Relaxed structures from a DFT study of an O vacancy near the interface of Hf0.5Zr0.5O2/SiO2 on Si(001)

They can include metastable forms and reference structures, such as a clean host or a free molecule. Learned potentials proposed many of the starting structures, and made any amorphous part.

A periodic cell (H4Hf17O129Si122Zr16, charge +2), relaxed in r2SCAN:
288
Lattice="10.8885 0 0 0 10.8885 0 1.0861 -0.355 38.0228" pbc="T T T"
O 2.882 2.586 0.11
Si 4.052 3.716 0.286
Si 2.028 6.877 0.336
Si 9.522 8.986 0.258
Si 1.605 1.613 0.396
Si 4.109 9.255 0.38
Si 7.487 1.57 0.453
Si 9.166 3.347 0.608
Si 7.109 6.726 0.579
Si 5.685 2.578 1.609
Si 0.272 7.928 1.563
Si 8.419 10.642 1.635
Si 2.815 10.788 1.581
Si 3.024 5.295 1.706
Si 8.282 5.15 1.817
Si 5.643 8.107 1.752
Si 0.1 2.581 1.862
Si 4.258 1.22 2.954
Si 9.754 6.614 2.995
Si 1.537 9.373 2.985
Si 9.763 1.062 3.129
Si 1.547 4.003 3.068
Si 4.354 6.639 3.1
Si 7.03 9.423 3.096
Si 6.902 3.876 3.167
Si 8.355 2.498 4.417
Si 2.925 2.588 4.364
Si 0.203 5.327 4.441
Si 2.926 8.034 4.368
Si 8.404 8.001 4.385
Si 5.607 10.779 4.392
Si 5.644 5.296 4.517
Si 0.246 10.663 4.477
Si 1.596 1.22 5.768
Si 6.977 1.206 5.79
Si 4.242 3.931 5.797
Si 9.726 3.916 5.759
Si 1.567 6.698 5.768
Si 7.049 6.67 5.802
Si 9.737 9.341 5.802
Si 4.279 9.391 5.765
Si 0.219 2.581 7.127
Si 5.639 2.593 7.136
Si 2.907 5.33 7.13
Si 5.664 8.045 7.135
Si 8.363 10.734 7.119
Si 8.396 5.292 7.154
Si 0.215 8.013 7.165
Si 2.946 10.767 7.151
Si 4.311 1.246 8.519
Si 9.718 1.224 8.475
Si 6.999 3.947 8.5
Si 1.56 3.978 8.493
Si 4.291 6.674 8.489
Si 9.746 6.663 8.532
Si 1.571 9.396 8.499
Si 7.027 9.404 8.51
Si 2.962 2.658 9.842
Si 11.064 10.743 9.831
Si 8.357 2.581 9.852
Si 5.654 5.322 9.86
Si 11.104 5.315 9.891
Si 8.378 8.044 9.882
Si 2.958 8.058 9.855
Si 5.699 10.791 9.868
Si 1.565 1.259 11.082
Si 9.687 3.963 11.204
Si 1.593 6.707 11.22
Si 6.991 6.694 11.228
Si 4.354 9.423 11.199
Si 7.035 1.244 11.29
Si 4.326 3.989 11.278
Si 9.716 9.419 11.271
Si 2.974 -0.026 12.417
Si 11.072 2.546 12.445
Si 8.345 5.347 12.586
Si 2.982 5.415 12.608
Si 5.689 8.08 12.628
Si 11.129 8.071 12.587
Si 5.696 2.625 12.666
Si 8.348 10.746 12.7
Si 1.545 3.944 13.709
Si 1.673 9.51 13.78
Si 4.295 1.214 13.934
Si 9.743 6.715 13.928
Si 9.793 1.228 13.951
Si 7.018 4.023 14.058
Si 4.26 6.838 14.054
Si 7.014 9.384 14.148
Si 2.653 2.438 15.071
Si 10.958 5.095 15.068
Si 0.578 0.113 15.193
Si 8.749 2.884 15.216
Si 5.12 10.312 15.245
Si 5.863 5.703 15.317
Si 3.299 8.7 15.252
Si 8.262 7.766 15.451
O 1.593 1.321 15.623
O 9.871 4 15.698
O 7.094 6.676 15.781
H 0.87 5.733 16.138
O 3.101 3.264 16.404
H 5.406 -0.141 16.644
O 8.224 2.134 16.576
O 11.238 10.211 16.617
O 5.086 5.414 16.727
O 2.545 8.632 16.745
O 8.947 8.068 16.928
Si 1.33 9.334 17.585
Si 2.636 3.343 17.949
O 6.559 3.64 17.855
Si 7.896 2.749 18.032
O 10.054 5.897 17.971
O 1.116 3.955 18.07
Si 5.336 4.662 18.122
Si 9.821 7.49 18.174
O 11.266 8.208 18.253
O 2.702 1.866 18.582
O 9.275 3.466 18.552
O 3.873 4.162 18.645
Si 10.556 4.492 18.62
O 1.979 10.232 18.776
O 7.403 1.615 19.051
O 5.934 5.602 19.307
Si 2.081 0.759 19.56
O 9.037 7.752 19.611
O 0.582 1.3 19.919
O 6.642 10.174 20.035
O 10.804 4.793 20.193
Si 7.518 0.641 20.311
O 9.113 0.338 20.469
Si 6.394 5.29 20.819
O 2.929 0.649 20.939
Si 10.389 1.099 21.07
O 7.863 4.699 21.133
Si 9.263 8.082 21.182
Hf 6.013 8.893 21.355
O 5.34 4.241 21.512
O 6.356 6.774 21.502
O 10.447 9.053 21.505
O 7.089 1.292 21.721
O 3.314 5.848 21.73
Zr 9.789 4.567 21.795
O 10.049 2.495 21.913
O 4.148 8.35 21.972
O 7.914 8.656 22.016
O 9.429 6.707 22.098
O 2.895 3.24 22.244
O 1.564 7.739 22.235
Si 3.946 4.455 22.261
O 11.015 0.363 22.383
Si 3.043 7.264 22.438
O 5.417 10.379 22.64
Hf 3.176 1.142 22.831
Zr 0.691 9.314 23.132
O 11.358 4.901 23.169
Zr 7.649 6.742 23.302
O 2.576 10.069 23.356
Hf 6.587 0.944 23.601
O 4.942 2.074 23.643
O 1.596 1.906 23.776
O 3.886 4.695 23.924
O 6.511 5.166 23.874
Hf 10.439 1.642 23.96
O 8.414 2.061 24.038
O 8.91 4.956 23.956
O 3.375 7.281 24.122
O 5.917 7.731 24.055
Hf 1.886 3.912 24.206
Zr 4.444 9.295 24.164
O 11.497 7.932 24.742
O 10.575 -0.173 24.783
Zr 10.496 6.105 24.755
O 8.764 7.517 24.822
Zr 7.556 3.719 25.011
Hf 5.065 6.077 25.013
O 6.216 10.242 24.994
O 3.718 0.499 25.123
O 10.988 3.204 25.286
O 1.461 5.579 25.517
O 6.602 1.785 25.637
Zr 4.567 2.352 25.824
O 5.66 4.194 25.939
O 2.707 3.113 25.965
Hf 2.162 7.442 26.094
O 3.688 8.901 26.082
O 6.653 6.551 26.464
O 8.566 9.776 26.635
O 9.843 6.117 26.67
O 3.89 6.234 26.668
Hf 8.401 7.63 26.82
Hf 10.486 10.533 26.81
Zr 6.791 -0.105 26.853
O 1.395 0.896 26.886
O 8.013 3.909 26.94
O 1.248 9.235 26.943
Zr 2.999 10.611 26.943
O 9.862 1.567 27.07
Hf 0.893 2.832 27.172
O 4.716 0.965 27.447
Zr 6.521 5.049 27.87
O 1.875 6.975 28.119
O 9.978 8.027 28.144
O 6.423 9.223 28.138
O 7.239 1.262 28.308
O 4.831 3.798 28.284
O 10.363 4.044 28.293
Hf 8.851 2.624 28.421
O 2.188 3.888 28.356
Zr 3.352 5.509 28.532
O 8.061 6.287 28.615
Hf 9.984 5.98 28.866
O 10.538 10.443 28.913
O 2.717 9.975 28.956
Zr 0.836 8.648 29.063
Zr 5.535 2.14 29.262
O 11.697 2.003 29.386
O 7.239 3.608 29.41
O 5.335 6.031 29.545
O 3.579 1.778 29.867
Hf 6.236 9.352 30.077
O 5.445 0.237 30.193
O 9.19 2.041 30.326
Hf 2.173 3.15 30.301
O 2.616 5.27 30.348
O 11.002 7.12 30.272
Hf 3.466 -0.201 30.602
Zr 10.819 0.617 30.603
O 4.499 8.881 30.823
O 9.461 4.835 30.908
O 11.764 9.548 30.963
Si 5.829 6.192 31.113
O 6.831 7.591 31.097
O 5.724 2.782 31.284
Zr 7.836 3.411 31.415
O 1.89 1.048 31.678
O 6.812 5.116 31.749
O 0.915 3.863 31.799
O 7.418 9.954 31.91
O 3.422 3.662 32.065
O 4.548 6.415 32.108
Si 10.474 4.706 32.158
O 9.754 0.126 32.252
Hf 11.073 8.095 32.251
Zr 2.396 5.521 32.404
O 2.25 7.55 32.419
O 7.664 1.772 32.543
Si 7.468 8.339 32.503
Si 4.721 2.878 32.569
O 9.004 7.971 32.564
O 3.219 10.047 32.722
Si 8.256 0.31 32.784
O 11.139 6.049 32.754
O 4.164 1.383 32.931
Si 2.706 0.659 33.072
Hf 4.138 8.204 33.082
O 9.678 3.874 33.333
O 6.197 8.269 33.47
O 5.36 3.522 33.921
O 11.211 9.046 34.009
O 8.064 0.092 34.393
O 1.878 0.852 34.397
O 2.61 5.305 34.355
Si 10.012 3.53 34.941
O 3.627 7.636 34.887
O 11.53 2.949 35.191
O 8.805 2.526 35.306
O 9.478 7.529 35.315
O 3.468 2.601 35.419
Si 5.089 2.895 35.419
Si 2.601 6.492 35.446
Si 10.94 8.321 35.39
Si 7.769 1.262 35.508
O 6.184 1.665 35.478
Si 1.957 2 35.552
O 1.122 7.141 35.645
O 9.875 4.956 35.737
Si 9.222 6.312 36.308
O 5.434 3.8 36.73
O 10.901 9.204 36.768
O 2.867 5.823 36.902
O 8.135 0.687 36.97
O 1.864 1.233 36.973
O 7.804 5.958 37.016
H 5.845 9.452 37.185
H 10.788 3.407 37.326
O 9.652 7.154 37.853
O 4.131 7.736 37.959

A periodic cell (H4Hf17O129Si122Zr16, charge +1, net moment 1 μB), relaxed in r2SCAN:
288
Lattice="10.8885 0 0 0 10.8885 0 1.0861 -0.355 38.0228" pbc="T T T"
O 8.256 8.111 0.146
O 2.809 2.741 0.161
Si 9.414 9.251 0.216
Si 3.994 3.858 0.287
Si 1.54 1.745 0.394
Si 1.958 7.039 0.368
Si 7.111 6.977 0.35
Si 4.049 9.396 0.391
Si 7.477 1.786 0.535
Si 9.139 3.576 0.563
Si 0.186 8.139 1.53
Si 2.773 0.057 1.597
Si 5.636 2.765 1.641
Si 8.448 0.009 1.692
Si 8.228 5.395 1.705
Si 2.987 5.463 1.728
Si 5.591 8.192 1.695
Si 10.938 2.773 1.84
Si 9.71 6.782 2.947
Si 4.224 1.373 2.957
Si 1.478 9.531 2.975
Si 6.991 9.562 3.009
Si 6.888 4.112 3.117
Si 1.514 4.155 3.057
Si 4.309 6.814 3.105
Si 9.74 1.293 3.171
Si 8.358 8.161 4.35
Si 5.589 0.02 4.364
Si 2.887 2.736 4.37
Si 8.307 2.715 4.42
Si 0.152 5.491 4.416
Si 2.871 8.195 4.372
Si 5.608 5.467 4.514
Si 0.214 10.838 4.482
Si 4.247 9.543 5.749
Si 1.566 1.369 5.778
Si 6.94 1.364 5.758
Si 4.215 4.083 5.784
Si 9.692 4.09 5.762
Si 1.52 6.844 5.755
Si 7.018 6.833 5.789
Si 9.693 9.494 5.776
Si 8.322 -0.002 7.104
Si 5.6 2.73 7.132
Si 11.065 2.729 7.13
Si 2.868 5.473 7.123
Si 5.624 8.19 7.133
Si 2.916 0.018 7.158
Si 8.355 5.45 7.16
Si 11.055 8.16 7.156
Si 4.28 1.38 8.52
Si 9.679 1.36 8.468
Si 1.527 4.115 8.488
Si 6.964 4.081 8.493
Si 4.256 6.808 8.482
Si 9.709 6.808 8.532
Si 1.535 9.527 8.492
Si 6.991 9.546 8.498
Si 11.023 -0.02 9.832
Si 2.921 2.786 9.845
Si 5.661 0.027 9.876
Si 8.316 2.707 9.859
Si 5.613 5.447 9.865
Si 11.066 5.445 9.892
Si 2.918 8.181 9.861
Si 8.334 8.178 9.884
Si 1.53 1.378 11.079
Si 9.655 4.084 11.204
Si 1.556 6.822 11.223
Si 6.957 6.814 11.229
Si 4.324 9.533 11.202
Si 6.997 1.359 11.294
Si 4.288 4.106 11.28
Si 9.675 9.538 11.271
Si 2.935 0.085 12.42
Si 11.035 2.656 12.456
Si 2.938 5.519 12.62
Si 8.308 5.458 12.598
Si 5.654 8.183 12.65
Si 11.082 8.176 12.593
Si 8.304 -0.036 12.713
Si 5.652 2.733 12.675
Si 1.507 4.045 13.727
Si 1.641 9.605 13.765
Si 4.254 1.312 13.941
Si 9.76 1.322 13.948
Si 9.709 6.816 13.944
Si 6.986 4.117 14.057
Si 4.228 6.922 14.064
Si 6.98 9.483 14.172
Si 2.608 2.527 15.093
Si 10.919 5.188 15.096
Si 0.538 0.186 15.2
Si 8.707 2.962 15.231
Si 3.257 8.779 15.249
Si 5.824 5.772 15.349
Si 5.075 10.409 15.26
Si 8.23 7.85 15.491
O 1.544 1.402 15.617
O 9.825 4.087 15.687
O 7.044 6.769 15.772
H 0.826 5.823 16.168
O 3.056 3.332 16.425
O 8.175 2.188 16.561
O 11.195 10.257 16.599
H 5.354 -0.041 16.657
O 2.477 8.661 16.711
O 5.084 5.439 16.755
O 8.905 8.105 16.966
Si 1.281 9.373 17.581
O 6.489 3.603 17.882
Si 2.59 3.388 17.982
O 10.026 5.926 17.989
Si 7.856 2.748 18.056
O 1.067 3.991 18.073
Si 5.31 4.676 18.161
Si 9.78 7.514 18.221
O 11.219 8.253 18.247
O 9.233 3.492 18.524
O 2.668 1.902 18.584
O 3.827 4.212 18.659
Si 10.509 4.517 18.662
O 1.974 10.27 18.728
O 7.415 1.566 19.035
O 5.938 5.602 19.325
Si 2.079 0.772 19.568
O 9.001 7.756 19.645
O 0.578 1.278 19.937
O 6.65 10.123 20.024
O 10.762 4.786 20.223
Si 7.526 0.588 20.31
O 9.125 0.29 20.445
Si 6.406 5.244 20.842
O 2.957 0.608 20.906
Si 10.384 1.049 21.092
O 7.861 4.6 21.086
Si 9.232 8.038 21.238
Hf 6.02 8.848 21.372
O 5.329 4.192 21.484
O 6.399 6.72 21.532
O 10.438 8.982 21.536
O 7.102 1.242 21.714
O 3.3 5.782 21.716
O 10.043 2.442 21.917
Zr 9.759 4.503 21.852
O 4.166 8.269 21.938
O 9.374 6.643 22.11
O 7.903 8.637 22.068
O 2.903 3.163 22.21
Si 3.935 4.39 22.248
O 1.576 7.694 22.209
O 11.007 0.297 22.39
Si 3.05 7.204 22.429
O 5.412 10.323 22.64
Hf 3.196 1.067 22.823
O 11.343 4.814 23.185
Zr 0.709 9.246 23.154
O 2.595 10 23.327
Zr 7.628 6.684 23.386
Hf 6.612 0.882 23.613
O 4.932 1.977 23.651
O 1.625 1.83 23.767
O 3.877 4.621 23.905
O 6.502 5.053 23.863
Hf 10.462 1.568 23.999
O 8.899 4.901 23.974
O 8.443 1.999 24.057
O 3.375 7.221 24.103
O 5.908 7.653 24.093
Hf 1.888 3.84 24.224
Zr 4.457 9.23 24.193
O 11.513 7.854 24.734
O 10.661 -0.227 24.822
Zr 10.472 6.043 24.798
O 8.768 7.49 24.856
Hf 5.072 5.958 25.034
O 6.284 10.172 24.959
O 3.75 0.342 25.139
Zr 7.552 3.646 25.08
O 11.027 3.094 25.314
O 1.436 5.489 25.516
O 6.618 1.702 25.617
Zr 4.58 2.233 25.83
O 2.733 3.032 25.965
O 5.626 4.058 25.976
Hf 2.185 7.331 26.076
O 3.744 8.771 26.107
O 6.743 6.299 26.37
O 3.808 6.05 26.579
O 8.663 9.768 26.616
O 9.83 6.013 26.678
Zr 6.855 -0.241 26.849
Hf 8.339 7.603 26.865
Hf 10.563 10.465 26.869
O 1.501 0.8 26.951
O 8.031 3.763 26.989
O 1.301 9.135 26.953
Zr 3.064 10.479 26.996
O 9.972 1.493 27.153
Hf 0.954 2.738 27.217
O 4.76 0.874 27.438
O 6.564 8.798 27.668
Zr 6.527 4.94 27.945
O 1.918 6.868 28.111
O 9.992 7.933 28.14
O 7.328 1.15 28.282
O 10.433 3.943 28.286
O 2.279 3.761 28.413
Hf 8.912 2.535 28.499
O 4.94 3.621 28.466
Zr 3.378 5.476 28.566
O 8.058 6.184 28.609
Hf 9.995 5.882 28.84
O 5.234 6.395 28.939
O 2.846 9.666 28.973
O 10.641 10.343 28.969
Zr 0.87 8.528 29.066
Zr 5.648 1.888 29.297
O 0.947 1.869 29.446
O 7.315 3.499 29.509
Hf 5.806 8.316 29.504
O 5.45 10.446 29.761
O 3.776 1.481 29.997
O 11.154 6.93 30.216
Hf 2.397 2.938 30.29
O 9.291 1.917 30.389
O 2.988 5.07 30.483
O 7.396 8.111 30.505
Hf 3.649 10.329 30.636
Zr 10.919 0.517 30.694
O 9.537 4.727 30.8
O 1.003 9.383 30.988
O 4.489 8.457 31.063
O 5.83 2.62 31.36
Zr 7.914 3.316 31.532
O 2.016 0.866 31.7
O 1.034 3.701 31.675
Si 10.568 4.522 32.011
Si 7.819 8.463 32.021
O 3.46 3.353 32.227
Hf 11.272 7.884 32.219
O 9.312 7.968 32.222
O 7.569 10.038 32.254
O 2.483 7.175 32.367
O 9.955 0.216 32.455
O 7.274 4.999 32.451
Zr 2.452 5.149 32.547
Si 4.831 2.626 32.644
O 7.789 1.753 32.734
O 11.23 5.813 32.717
O 3.258 9.839 32.829
Si 8.438 0.305 32.996
O 4.311 1.127 33.025
O 6.757 7.707 33.032
Si 2.794 0.48 33.098
O 9.781 3.583 33.114
Hf 4.12 7.93 33.124
O 4.998 6.082 33.347
Si 6.653 6.077 33.477
O 5.436 3.345 33.974
O 11.283 8.718 34.021
O 1.93 0.812 34.392
O 2.463 5.224 34.511
O 8.194 0.064 34.606
Si 9.944 3.46 34.776
O 3.342 7.678 34.956
O 11.481 2.929 35.143
O 9.241 7.509 35.243
O 8.779 2.499 35.325
O 9.518 4.933 35.293
O 3.458 2.575 35.446
Si 8.371 6.128 35.366
Si 10.751 8.132 35.412
Si 1.925 1.991 35.508
Si 5.084 2.816 35.478
Si 2.408 6.475 35.535
Si 7.779 1.246 35.623
O 6.17 1.591 35.647
O 11.765 6.939 35.832
O 5.413 3.832 36.722
O 10.792 9.22 36.66
O 7.73 6.096 36.892
O 1.812 1.302 36.98
O 2.832 5.883 36.999
O 8.14 0.77 37.122
H 5.769 9.608 37.194
H 10.723 3.635 37.26
O 4.053 7.896 37.974

A periodic cell (H4Hf17O129Si122Zr16, charge +1, net moment 1 μB), relaxed in r2SCAN:
288
Lattice="10.8885 0 0 0 10.8885 0 1.0861 -0.355 38.0228" pbc="T T T"
O 2.864 2.789 0.134
O 8.27 8.354 0.197
Si 4.045 3.913 0.278
Si 2.052 7.112 0.347
Si 9.525 9.402 0.296
Si 4.117 9.477 0.409
Si 1.613 1.79 0.455
Si 7.242 7.109 0.518
Si 7.522 1.87 0.601
Si 9.201 3.641 0.617
Si 0.27 8.19 1.528
Si 2.852 0.118 1.637
Si 5.69 2.859 1.665
Si 3.057 5.53 1.715
Si 5.631 8.275 1.741
Si 8.525 0.115 1.75
Si 8.354 5.489 1.789
Si 0.123 2.839 1.875
Si 4.302 1.443 2.991
Si 9.832 6.857 3.013
Si 1.555 9.579 2.999
Si 7.066 9.635 3.045
Si 1.594 4.226 3.079
Si 4.368 6.865 3.131
Si 9.816 1.377 3.228
Si 6.964 4.189 3.15
Si 5.661 0.085 4.39
Si 2.956 2.799 4.386
Si 2.939 8.246 4.393
Si 8.432 8.225 4.372
Si 0.285 0 4.5
Si 8.372 2.784 4.452
Si 0.251 5.549 4.457
Si 5.676 5.531 4.537
Si 1.636 1.424 5.795
Si 7.01 1.424 5.788
Si 4.283 4.139 5.807
Si 9.762 4.154 5.789
Si 1.602 6.903 5.798
Si 7.088 6.895 5.811
Si 4.314 9.599 5.769
Si 9.761 9.553 5.803
Si 8.388 0.052 7.12
Si 0.239 2.777 7.139
Si 5.662 2.782 7.147
Si 2.941 5.523 7.145
Si 5.688 8.244 7.145
Si 2.979 0.069 7.168
Si 8.419 5.506 7.175
Si 0.231 8.212 7.173
Si 4.342 1.427 8.534
Si 9.745 1.408 8.486
Si 7.027 4.131 8.507
Si 1.59 4.161 8.498
Si 4.324 6.856 8.502
Si 9.772 6.858 8.549
Si 1.597 9.577 8.509
Si 7.055 9.597 8.511
Si 11.081 0.022 9.841
Si 2.979 2.827 9.846
Si 5.718 0.067 9.88
Si 8.372 2.749 9.861
Si 5.674 5.489 9.873
Si 11.124 5.484 9.893
Si 2.975 8.221 9.867
Si 8.392 8.225 9.887
Si 1.589 1.42 11.085
Si 9.712 4.122 11.206
Si 1.61 6.858 11.23
Si 7.016 6.859 11.232
Si 4.379 9.572 11.209
Si 7.053 1.397 11.298
Si 4.342 4.143 11.283
Si 9.73 9.577 11.281
Si 2.989 0.118 12.412
Si 11.085 2.69 12.447
Si 2.986 5.545 12.619
Si 8.365 5.499 12.581
Si 5.703 8.214 12.647
Si 11.13 8.207 12.592
Si 8.351 -0.003 12.712
Si 5.699 2.761 12.667
Si 1.554 4.069 13.731
Si 1.694 9.636 13.76
Si 4.306 1.336 13.941
Si 9.813 1.354 13.944
Si 9.755 6.844 13.948
Si 7.04 4.154 14.032
Si 4.279 6.94 14.063
Si 7.023 9.514 14.173
Si 2.648 2.531 15.074
Si 10.96 5.21 15.089
Si 0.582 0.205 15.183
Si 8.752 3.003 15.192
Si 3.303 8.79 15.23
Si 5.874 5.783 15.328
Si 5.113 10.426 15.26
Si 8.254 7.869 15.47
O 1.591 1.411 15.639
O 9.868 4.111 15.711
O 7.072 6.792 15.797
H 0.861 5.838 16.174
O 3.094 3.332 16.423
O 8.173 2.227 16.515
O 11.223 10.262 16.587
H 5.381 -0.026 16.662
O 5.149 5.396 16.743
O 2.504 8.643 16.695
O 8.926 8.117 16.966
Si 1.302 9.355 17.539
Si 7.869 2.713 18.02
Si 2.602 3.377 17.957
O 6.472 3.53 17.981
O 10.04 5.914 17.989
O 1.072 3.962 18.066
Si 5.31 4.641 18.146
Si 9.802 7.506 18.19
O 11.239 8.247 18.244
O 9.227 3.472 18.533
O 2.683 1.898 18.588
Si 10.512 4.491 18.621
O 3.821 4.212 18.661
O 1.997 10.239 18.711
O 7.505 1.462 18.956
O 5.916 5.573 19.336
Si 2.084 0.744 19.523
O 9.015 7.713 19.633
O 0.577 1.238 19.91
O 6.671 10.045 19.975
Si 7.555 0.511 20.239
O 10.757 4.741 20.202
O 9.141 0.184 20.457
Si 6.376 5.175 20.831
O 2.945 0.575 20.884
Si 10.399 0.973 21.063
O 7.835 4.553 21.111
Si 9.225 7.964 21.219
Hf 6.016 8.776 21.302
O 5.333 4.108 21.513
O 7.1 1.19 21.629
O 6.352 6.638 21.56
O 10.424 8.904 21.566
Zr 9.748 4.423 21.795
O 3.318 5.695 21.775
O 10.034 2.357 21.907
O 4.182 8.19 22.016
O 7.875 8.55 22.037
O 9.369 6.569 22.102
O 2.871 3.116 22.245
O 1.586 7.608 22.237
Si 3.953 4.302 22.295
O 11.044 0.232 22.363
Si 3.057 7.115 22.473
O 5.412 10.252 22.559
Hf 3.16 0.992 22.789
O 11.335 4.751 23.146
Zr 0.704 9.176 23.146
Zr 7.608 6.583 23.346
O 2.591 9.933 23.316
Hf 6.594 0.835 23.507
O 4.918 1.927 23.548
O 1.597 1.751 23.778
O 8.889 4.806 23.946
Hf 10.434 1.477 23.959
O 8.42 1.925 24.023
O 3.906 4.5 23.97
O 6.493 4.989 23.967
O 3.382 7.108 24.142
Zr 4.474 9.154 24.144
Hf 1.863 3.766 24.189
O 5.914 7.558 24.158
Zr 10.494 5.956 24.721
O 11.486 7.787 24.729
O 8.767 7.364 24.821
O 10.547 10.555 24.79
O 6.294 10.128 24.855
O 3.769 0.329 25.082
Zr 7.562 3.562 25.077
Hf 5.055 5.917 25.108
O 10.967 3.044 25.269
O 6.569 1.668 25.549
O 1.465 5.432 25.475
Zr 4.532 2.234 25.702
O 2.671 2.97 25.955
O 3.626 8.773 26.012
O 5.623 4.025 26.085
Hf 2.138 7.303 26.091
O 6.669 6.365 26.542
O 9.864 5.919 26.632
O 3.879 6.141 26.737
O 8.527 9.586 26.706
Zr 6.787 -0.232 26.753
Hf 8.447 7.425 26.823
Hf 10.469 10.347 26.843
O 1.389 0.722 26.87
O 1.247 9.082 26.93
Zr 3.026 10.483 26.925
O 8.012 3.739 26.995
O 9.857 1.391 27.078
Hf 0.864 2.647 27.149
O 4.648 1.005 27.404
O 5.918 9.117 27.669
Zr 6.57 4.889 28.002
O 1.774 6.753 28.081
O 10.034 7.857 28.092
O 7.218 1.111 28.246
O 10.383 3.847 28.266
O 2.182 3.657 28.361
Hf 8.857 2.439 28.471
Zr 3.255 5.296 28.539
O 4.864 3.851 28.632
O 8.148 6.118 28.624
Hf 10.078 5.811 28.86
O 2.71 9.813 28.893
O 10.557 10.281 28.934
Zr 0.848 8.498 29.059
Zr 5.546 1.885 29.295
O 7.265 3.395 29.449
O 11.68 1.81 29.464
Hf 5.805 8.689 29.57
O 5.581 6.377 29.715
O 3.612 1.577 29.912
O 5.358 -0.211 29.972
O 11.091 6.955 30.246
O 7.646 8.794 30.181
Hf 2.193 2.936 30.331
O 9.162 1.845 30.379
O 2.632 5.088 30.378
Hf 3.418 10.474 30.593
Zr 10.79 0.421 30.682
O 9.528 4.669 30.793
O 4.173 8.564 30.767
O 0.934 9.397 30.976
O 5.778 2.51 31.323
Si 5.846 6.079 31.352
Zr 7.884 3.183 31.497
O 1.896 0.901 31.74
O 6.883 4.95 31.721
O 0.957 3.681 31.816
Si 7.741 8.505 31.783
O 6.354 7.561 32.002
O 3.436 3.418 32.097
Si 10.493 4.536 32.071
O 4.452 6.029 32.194
O 9.109 7.835 32.188
O 9.712 -0.01 32.331
Hf 11.111 7.935 32.272
Zr 2.411 5.243 32.51
O 2.26 7.324 32.459
Si 4.763 2.659 32.6
O 7.32 9.843 32.583
O 7.698 1.645 32.733
O 11.14 5.855 32.732
O 3.215 9.875 32.734
Hf 4.052 7.997 32.845
O 4.211 1.178 32.992
Si 8.284 0.185 33.078
Si 2.736 0.49 33.116
O 9.653 3.588 33.132
O 5.388 3.392 33.907
O 11.209 8.993 33.952
O 1.968 0.681 34.481
O 2.601 5.305 34.458
O 8.235 0.083 34.7
O 3.964 7.501 34.747
Si 10.018 3.374 34.784
O 11.532 2.788 35.064
O 8.785 2.534 35.344
O 9.881 4.872 35.299
O 3.477 2.559 35.401
Si 5.101 2.864 35.446
O 9.786 7.445 35.431
Si 11.1 8.412 35.448
Si 2.819 6.566 35.462
O 6.19 1.639 35.586
Si 1.979 1.919 35.55
Si 7.789 1.287 35.687
O 1.51 7.482 35.666
Si 9.621 6.096 36.32
O 5.431 3.871 36.683
O 10.998 9.41 36.744
O 3.038 5.944 36.943
O 1.875 1.298 37.032
O 8.128 6.083 37.023
O 8.135 0.856 37.187
H 5.861 9.7 37.231
H 10.799 3.613 37.289
O 4.116 7.995 37.934
